Relaxed crystal structures

YScN2 (Fd-3m), relaxed in r2SCAN:
{"group": "Fd-3m", "origin": 2, "cell": {"a": 9.407}, "sites": [["Sc", "16c", 0, 0, 0], ["Y", "16d", 0.5, 0.5, 0.5], ["N", "32e", 0.2452, 0.2452, 0.2452]]}

ScAl4N5 (R3m), relaxed in r2SCAN:
{"group": "R3m", "cell": {"a": 3.135, "c": 38.136}, "sites": [["Sc", "3a", 0, 0, 0.3631], ["Al", "3a", 0, 0, 0.0952], ["Al", "3a", 0, 0, 0.827], ["Al", "3a", 0, 0, 0.2258], ["Al", "3a", 0, 0, 0.9578], ["N", "3a", 0, 0, 0.0065], ["N", "3a", 0, 0, 0.7439], ["N", "3a", 0, 0, 0.1442], ["N", "3a", 0, 0, 0.8762], ["N", "3a", 0, 0, 0.275]]}

Be3ScN3 (P63/mmc), relaxed in r2SCANh:
{"group": "P6_3/mmc", "cell": {"a": 2.964, "c": 14.87}, "sites": [["Sc", "2a", 0, 0, 0], ["Be", "4f", "1/3", "2/3", 0.639], ["Be", "2c", "1/3", "2/3", 0.25], ["N", "4f", "1/3", "2/3", 0.0909], ["N", "2d", "1/3", "2/3", 0.75]]}

ScAlN2 (R-3m), relaxed in r2SCAN:
{"group": "R-3m", "cell": {"a": 3.037, "c": 14.747}, "sites": [["Sc", "3a", 0, 0, 0], ["Al", "3b", 0, 0, 0.5], ["N", "6c", 0, 0, 0.2433]]}

Mg3ScN3 (P63/mmc), relaxed in r2SCAN:
{"group": "P6_3/mmc", "cell": {"a": 3.365, "c": 17.258}, "sites": [["Sc", "2a", 0, 0, 0], ["Mg", "4f", "1/3", "2/3", 0.6294], ["Mg", "2c", "1/3", "2/3", 0.25], ["N", "4f", "1/3", "2/3", 0.074], ["N", "2d", "1/3", "2/3", 0.75]]}

ScAl2N3 (P-3m1), relaxed in r2SCANh:
{"group": "P-3m1", "cell": {"a": 2.971, "c": 7.252}, "sites": [["Sc", "1a", 0, 0, 0], ["Al", "2d", "1/3", "2/3", 0.6598], ["N", "2d", "1/3", "2/3", 0.1846], ["N", "1b", 0, 0, 0.5]]}

ScAl2N3 (Immm), relaxed in r2SCAN:
{"group": "Immm", "cell": {"a": 2.954, "b": 8.871, "c": 4.296}, "sites": [["Sc", "2a", 0, 0, 0], ["Al", "4g", 0, 0.3318, 0], ["N", "2c", 0.5, 0.5, 0], ["N", "4h", 0, 0.3201, 0.5]]}
